Relaxed structures: HfSe3 on WSeTe

In the stack, the two sheets are strained by up to about 3% to share a cell.

The stack (Hf10Se40Te10W10), relaxed in r2SCAN+rVV10:
70
Lattice="9.1283 0 0 -3.6191 11.0773 0 0 0 27.3714" pbc="T T F"
Se 5.235 0.743 7.002
Se -0.603 1.85 7
Se 2.685 2.957 6.999
Se 5.977 4.065 6.996
Se 0.137 5.173 6.996
Se 3.427 6.282 6.997
Se -2.413 7.391 6.997
Se 0.875 8.499 6.999
Se 4.166 9.606 7
Se -1.674 10.713 7.001
W 3.29 1.099 8.617
W 6.583 2.205 8.614
W 0.74 3.313 8.614
W 4.032 4.421 8.609
W 7.319 5.531 8.609
W 1.48 6.638 8.61
W 4.771 7.745 8.612
W -1.073 8.853 8.616
W 2.22 9.96 8.617
W 5.51 11.069 8.618
Te 5.239 0.744 10.479
Te -0.602 1.852 10.48
Te 2.689 2.963 10.472
Te 5.979 4.066 10.468
Te 0.135 5.176 10.465
Te 3.426 6.278 10.466
Te 6.712 7.386 10.474
Te 0.872 8.494 10.474
Te 4.164 9.601 10.478
Te -1.675 10.713 10.48
Se 3.7 0.219 14.208
Se 2.282 2.116 14.218
Se 6.626 2.439 14.202
Se 5.209 4.336 14.217
Se 0.43 4.648 14.223
Se -0.982 6.548 14.203
Se 3.358 6.869 14.224
Se 1.947 8.771 14.213
Se -2.847 9.083 14.206
Se 4.871 10.982 14.207
Hf 1.531 0.062 15.836
Hf 4.457 2.276 15.835
Hf 7.384 4.493 15.836
Hf 1.185 6.71 15.837
Hf 4.113 8.925 15.837
Se 6.095 0.064 16.777
Se -0.107 2.279 16.778
Se 2.822 4.493 16.779
Se 5.749 6.709 16.778
Se -0.452 8.925 16.777
Se 2.994 1.171 17.806
Se 5.922 3.385 17.807
Se -0.279 5.603 17.807
Se 2.648 7.817 17.808
Se 5.577 10.032 17.806
Hf 7.558 1.17 18.751
Hf 1.357 3.386 18.751
Hf 4.285 5.601 18.751
Hf -1.916 7.817 18.751
Hf 1.012 10.032 18.751
Se 5.389 1.009 20.375
Se 0.599 1.33 20.375
Se -0.812 3.225 20.376
Se 3.526 3.546 20.376
Se 2.116 5.441 20.374
Se 6.454 5.761 20.374
Se 5.044 7.656 20.375
Se 0.253 7.977 20.374
Se -1.157 9.872 20.375
Se 3.181 10.192 20.374
